Relaxed surfaces of NiAl2Pd2Hg2 (Cmmm)

Miller indices refer to the conventional cell with roughly a = 3.0 Å, b = 25.1 Å, c = 3.0 Å. A slab's termination, or an adsorbate's site, needn't be the most stable one. Unless it was free, the lattice is the bulk crystal's, which may come from another functional.

A (010) slab (2 Al, 2 Hg, 1 Ni and 2 Pd atoms), relaxed in r2SCAN:
7
Lattice="2.9742 0 0 0 2.9844 0 0 0 24.1594" pbc="T T F"
Hg 0 1.492 7.071
Pd 1.487 0 9.2
Al 0 1.492 10.706
Ni 1.487 0 12.08
Al 0 1.492 13.454
Pd 1.487 0 14.96
Hg 0 1.492 17.089

A (010) slab with O added as an adsorbate (8 Al, 8 Hg, 4 Ni, 1 O and 8 Pd atoms), relaxed in r2SCAN with the first 20 atoms held:
29
Lattice="0 5.9689 0 -5.9484 -2.9844 0 0 0 24.1594" pbc="T T F"
Hg -2.974 -1.492 5.821
Hg -2.974 1.492 5.821
Hg 0 1.492 5.821
Hg 0 4.477 5.821
Pd -4.461 0 7.95
Pd -1.487 0 7.95
Pd -4.461 2.984 7.95
Pd -1.487 2.984 7.95
Al -2.974 -1.492 9.456
Al -2.974 1.492 9.456
Al 0 1.492 9.456
Al 0 4.477 9.456
Ni -4.461 0 10.83
Ni -1.487 0 10.83
Ni -4.461 2.984 10.83
Ni -1.487 2.984 10.83
Al -2.974 -1.492 12.204
Al -2.974 1.492 12.204
Al 0 1.492 12.204
Al 0 4.477 12.204
Pd -4.481 0 13.723
Pd -1.487 0 13.653
Pd -4.442 2.984 13.723
Pd -1.487 2.984 13.693
Hg -5.919 -1.458 15.786
Hg -5.919 1.458 15.786
Hg -3.004 1.526 15.786
Hg -3.004 4.443 15.786
O -1.487 0 16.718
